Relaxed structures from a DFT study of CH2NC adsorbed on Ni(111)

They can include metastable forms and reference structures, such as a clean host or a free molecule. Learned potentials proposed many of the starting structures, and made any amorphous part.

A slab (C2H2NNi64, net moment 38.1 μB), relaxed in rev-vdW-DF2 with the first 32 atoms held:
69
Lattice="9.8909 0 0 -4.9455 8.5658 0 0 0 22.5" pbc="T T F"
Ni 0 0 6
Ni 2.473 0 6
Ni 4.946 0 6
Ni 7.418 0 6
Ni -1.236 2.141 6
Ni 1.236 2.141 6
Ni 3.709 2.141 6
Ni 6.182 2.141 6
Ni -2.473 4.283 6
Ni 0 4.283 6
Ni 2.473 4.283 6
Ni 4.946 4.283 6
Ni -3.709 6.424 6
Ni -1.236 6.424 6
Ni 1.236 6.424 6
Ni 3.709 6.424 6
Ni 0 1.428 8.019
Ni 2.473 1.428 8.019
Ni 4.946 1.428 8.019
Ni 7.418 1.428 8.019
Ni -1.236 3.569 8.019
Ni 1.236 3.569 8.019
Ni 3.709 3.569 8.019
Ni 6.182 3.569 8.019
Ni -2.473 5.71 8.019
Ni 0 5.71 8.019
Ni 2.473 5.71 8.019
Ni 4.946 5.71 8.019
Ni -3.709 7.852 8.019
Ni -1.236 7.852 8.019
Ni 1.236 7.852 8.019
Ni 3.709 7.852 8.019
Ni 1.245 0.718 10.027
Ni 6.176 0.699 10.046
Ni 8.659 0.719 10.028
Ni 2.477 2.85 10.03
Ni 4.947 2.849 10.031
Ni 7.419 2.844 10.026
Ni -1.228 4.985 10.04
Ni 1.227 4.991 10.049
Ni 3.705 4.997 10.028
Ni 6.186 4.994 10.026
Ni -2.464 7.13 10.04
Ni 0.002 7.133 10.02
Ni 2.485 7.147 10.004
Ni 4.951 7.143 10.023
Ni 3.728 0.7 10.058
Ni 0.004 2.87 10.051
Ni 0.007 0.006 12.026
Ni 2.444 0.022 12.023
Ni 7.46 0.02 12.023
Ni -1.234 2.145 12.029
Ni 3.713 2.136 12.034
Ni 6.175 2.131 12.029
Ni 1.235 2.154 12.035
Ni 7.379 4.25 12.006
Ni 2.487 4.273 12.021
Ni 4.936 4.273 12.029
Ni 1.322 6.439 12.012
Ni 3.729 6.423 12.023
Ni 6.145 6.42 12.017
Ni -1.314 6.394 12.053
Ni -0.012 4.269 12.216
Ni 0.01 8.558 12.181
C 0.08 7.07 13.274
N -0.571 6.2 13.969
C -0.162 4.839 14.121
H 0.855 4.737 14.527
H -0.907 4.249 14.664

A slab (C2H2NNi64, net moment 38.3 μB), relaxed in rev-vdW-DF2 with the first 32 atoms held:
69
Lattice="9.8909 0 0 -4.9455 8.5658 0 0 0 22.5" pbc="T T F"
Ni 0 0 6
Ni 2.473 0 6
Ni 4.946 0 6
Ni 7.418 0 6
Ni -1.236 2.141 6
Ni 1.236 2.141 6
Ni 3.709 2.141 6
Ni 6.182 2.141 6
Ni -2.473 4.283 6
Ni 0 4.283 6
Ni 2.473 4.283 6
Ni 4.946 4.283 6
Ni -3.709 6.424 6
Ni -1.236 6.424 6
Ni 1.236 6.424 6
Ni 3.709 6.424 6
Ni 0 1.428 8.019
Ni 2.473 1.428 8.019
Ni 4.946 1.428 8.019
Ni 7.418 1.428 8.019
Ni -1.236 3.569 8.019
Ni 1.236 3.569 8.019
Ni 3.709 3.569 8.019
Ni 6.182 3.569 8.019
Ni -2.473 5.71 8.019
Ni 0 5.71 8.019
Ni 2.473 5.71 8.019
Ni 4.946 5.71 8.019
Ni -3.709 7.852 8.019
Ni -1.236 7.852 8.019
Ni 1.236 7.852 8.019
Ni 3.709 7.852 8.019
Ni 1.24 0.711 10.031
Ni 3.712 0.708 10.03
Ni 6.188 0.708 10.03
Ni 8.659 0.712 10.031
Ni 0.005 2.861 10.041
Ni 2.476 2.852 10.03
Ni 4.951 2.852 10.033
Ni 7.427 2.854 10.032
Ni -1.228 4.995 10.036
Ni 1.242 4.994 10.03
Ni 3.714 4.996 10.03
Ni 6.19 4.997 10.031
Ni -2.462 7.131 10.043
Ni 0.005 7.135 10.03
Ni 2.473 7.133 10.031
Ni 4.95 7.136 10.03
Ni 4.95 0.025 12.025
Ni -1.231 2.136 12.026
Ni 1.241 2.136 12.029
Ni 3.715 2.137 12.03
Ni 6.189 2.136 12.03
Ni 2.506 4.263 12.025
Ni 4.952 4.279 12.03
Ni 7.399 4.266 12.029
Ni -3.71 6.424 12.027
Ni 3.709 6.421 12.028
Ni -4.944 8.562 12.032
Ni -2.472 8.563 12.028
Ni 2.476 8.557 12.027
Ni 0.015 4.268 12.113
Ni -1.241 6.43 12.108
Ni 1.25 6.422 12.089
C -0.016 5.703 13.316
N -0.07 5.662 14.623
H 1.452 6.886 15.338
C 0.611 6.211 15.56
H 0.348 6.003 16.599

A slab (C2H2NNi64, net moment 38 μB), relaxed in rev-vdW-DF2 with the first 32 atoms held:
69
Lattice="9.8909 0 0 -4.9455 8.5658 0 0 0 22.5" pbc="T T F"
Ni 0 0 6
Ni 2.473 0 6
Ni 4.946 0 6
Ni 7.418 0 6
Ni -1.236 2.141 6
Ni 1.236 2.141 6
Ni 3.709 2.141 6
Ni 6.182 2.141 6
Ni -2.473 4.283 6
Ni 0 4.283 6
Ni 2.473 4.283 6
Ni 4.946 4.283 6
Ni -3.709 6.424 6
Ni -1.236 6.424 6
Ni 1.236 6.424 6
Ni 3.709 6.424 6
Ni 0 1.428 8.019
Ni 2.473 1.428 8.019
Ni 4.946 1.428 8.019
Ni 7.418 1.428 8.019
Ni -1.236 3.569 8.019
Ni 1.236 3.569 8.019
Ni 3.709 3.569 8.019
Ni 6.182 3.569 8.019
Ni -2.473 5.71 8.019
Ni 0 5.71 8.019
Ni 2.473 5.71 8.019
Ni 4.946 5.71 8.019
Ni -3.709 7.852 8.019
Ni -1.236 7.852 8.019
Ni 1.236 7.852 8.019
Ni 3.709 7.852 8.019
Ni 1.246 0.702 10.027
Ni 6.173 0.715 10.016
Ni 8.665 0.708 10.011
Ni 0.009 2.848 10.022
Ni 2.482 2.845 10.025
Ni 7.422 2.849 10.031
Ni 4.942 2.858 10.032
Ni -1.229 4.996 10.029
Ni 1.242 5.001 10.035
Ni 3.706 5.01 10.048
Ni 6.181 4.995 10.031
Ni -2.473 7.134 10.031
Ni 0.011 7.138 10.047
Ni 2.483 7.14 10.04
Ni 3.73 0.695 10.06
Ni 4.931 7.127 10.053
Ni 0.001 0 12.013
Ni 7.424 0.098 12.01
Ni 1.239 2.122 12.026
Ni 3.71 2.127 12.033
Ni -1.221 2.152 12.023
Ni 6.174 2.191 12.024
Ni -0.014 4.242 12.016
Ni 2.483 4.226 12.009
Ni -2.474 4.286 12.028
Ni 4.944 4.285 12.033
Ni -1.269 6.407 12.024
Ni 6.174 6.423 12.037
Ni -2.469 8.557 12.033
Ni 1.228 6.319 12.062
Ni 4.952 0.004 12.18
Ni 3.72 6.402 12.211
C 1.335 7.875 13.264
N 1.764 6.877 13.962
C 3.147 6.565 14.119
H 3.741 7.407 14.505
H 3.298 5.633 14.673

A slab (C2H2NNi64, net moment 38.1 μB), relaxed in rev-vdW-DF2 with the first 32 atoms held:
69
Lattice="9.8909 0 0 -4.9455 8.5658 0 0 0 22.5" pbc="T T F"
Ni 0 0 6
Ni 2.473 0 6
Ni 4.946 0 6
Ni 7.418 0 6
Ni -1.236 2.141 6
Ni 1.236 2.141 6
Ni 3.709 2.141 6
Ni 6.182 2.141 6
Ni -2.473 4.283 6
Ni 0 4.283 6
Ni 2.473 4.283 6
Ni 4.946 4.283 6
Ni -3.709 6.424 6
Ni -1.236 6.424 6
Ni 1.236 6.424 6
Ni 3.709 6.424 6
Ni 0 1.428 8.019
Ni 2.473 1.428 8.019
Ni 4.946 1.428 8.019
Ni 7.418 1.428 8.019
Ni -1.236 3.569 8.019
Ni 1.236 3.569 8.019
Ni 3.709 3.569 8.019
Ni 6.182 3.569 8.019
Ni -2.473 5.71 8.019
Ni 0 5.71 8.019
Ni 2.473 5.71 8.019
Ni 4.946 5.71 8.019
Ni -3.709 7.852 8.019
Ni -1.236 7.852 8.019
Ni 1.236 7.852 8.019
Ni 3.709 7.852 8.019
Ni 1.24 0.71 10.029
Ni 3.717 0.709 10.029
Ni 6.192 0.706 10.043
Ni 8.657 0.707 10.036
Ni 7.423 2.85 10.032
Ni 0.005 2.852 10.033
Ni 2.477 2.854 10.029
Ni 4.95 2.852 10.033
Ni -1.23 4.995 10.032
Ni 1.243 4.998 10.036
Ni 3.711 4.999 10.034
Ni 6.184 4.995 10.031
Ni -2.468 7.135 10.033
Ni 0.011 7.133 10.043
Ni 2.476 7.136 10.014
Ni 4.945 7.135 10.034
Ni 0.03 0.011 12.022
Ni 4.926 0.011 12.027
Ni -1.232 2.143 12.03
Ni 1.241 2.139 12.03
Ni 3.715 2.139 12.029
Ni 6.185 2.146 12.031
Ni -2.47 4.281 12.032
Ni 0.001 4.278 12.03
Ni 2.478 4.251 12.023
Ni 4.952 4.282 12.031
Ni -3.706 6.419 12.031
Ni -1.239 6.419 12.031
Ni -2.468 8.562 12.029
Ni 7.429 0.013 12.105
Ni 1.23 6.408 12.105
Ni 3.723 6.416 12.084
C 2.457 7.146 13.302
N 2.389 7.184 14.612
H 4.085 6.199 15.309
C 3.154 6.739 15.54
H 2.872 6.902 16.582

A slab (C2H2NNi64, net moment 37.8 μB), relaxed in rev-vdW-DF2 with the first 32 atoms held:
69
Lattice="9.8909 0 0 -4.9455 8.5658 0 0 0 22.5" pbc="T T F"
Ni 0 0 6
Ni 2.473 0 6
Ni 4.946 0 6
Ni 7.418 0 6
Ni -1.236 2.141 6
Ni 1.236 2.141 6
Ni 3.709 2.141 6
Ni 6.182 2.141 6
Ni -2.473 4.283 6
Ni 0 4.283 6
Ni 2.473 4.283 6
Ni 4.946 4.283 6
Ni -3.709 6.424 6
Ni -1.236 6.424 6
Ni 1.236 6.424 6
Ni 3.709 6.424 6
Ni 0 1.428 8.019
Ni 2.473 1.428 8.019
Ni 4.946 1.428 8.019
Ni 7.418 1.428 8.019
Ni -1.236 3.569 8.019
Ni 1.236 3.569 8.019
Ni 3.709 3.569 8.019
Ni 6.182 3.569 8.019
Ni -2.473 5.71 8.019
Ni 0 5.71 8.019
Ni 2.473 5.71 8.019
Ni 4.946 5.71 8.019
Ni -3.709 7.852 8.019
Ni -1.236 7.852 8.019
Ni 1.236 7.852 8.019
Ni 3.709 7.852 8.019
Ni 3.709 0.708 10.011
Ni 6.185 0.713 10.03
Ni 8.664 0.716 10.031
Ni 2.478 2.846 10.038
Ni 0.021 2.853 10.048
Ni 4.961 2.861 10.016
Ni 7.431 2.856 10.032
Ni -1.242 4.995 10.025
Ni 1.245 4.991 10.035
Ni 3.713 4.988 10.046
Ni -2.48 7.137 10.028
Ni -0.003 7.135 10.022
Ni 2.478 7.133 10.028
Ni 4.95 7.141 10.032
Ni 1.244 0.733 10.053
Ni 6.164 4.987 10.059
Ni 0.015 0.008 12.035
Ni 2.484 -0.001 12.014
Ni 7.432 0 12.027
Ni -1.223 2.142 12.033
Ni 3.798 2.088 12.008
Ni 6.238 2.122 12.025
Ni -2.475 4.287 12.033
Ni -0.044 4.306 12.009
Ni -3.711 6.426 12.033
Ni -1.248 6.433 12.026
Ni 1.216 6.458 12.015
Ni 3.72 6.461 12.024
Ni 0.013 8.549 12.024
Ni 2.395 4.344 12.06
Ni 1.224 2.148 12.209
Ni 4.958 4.277 12.177
C 3.703 3.473 13.264
N 2.622 3.612 13.958
C 1.654 2.576 14.111
H 2.079 1.637 14.499
H 0.773 2.916 14.664
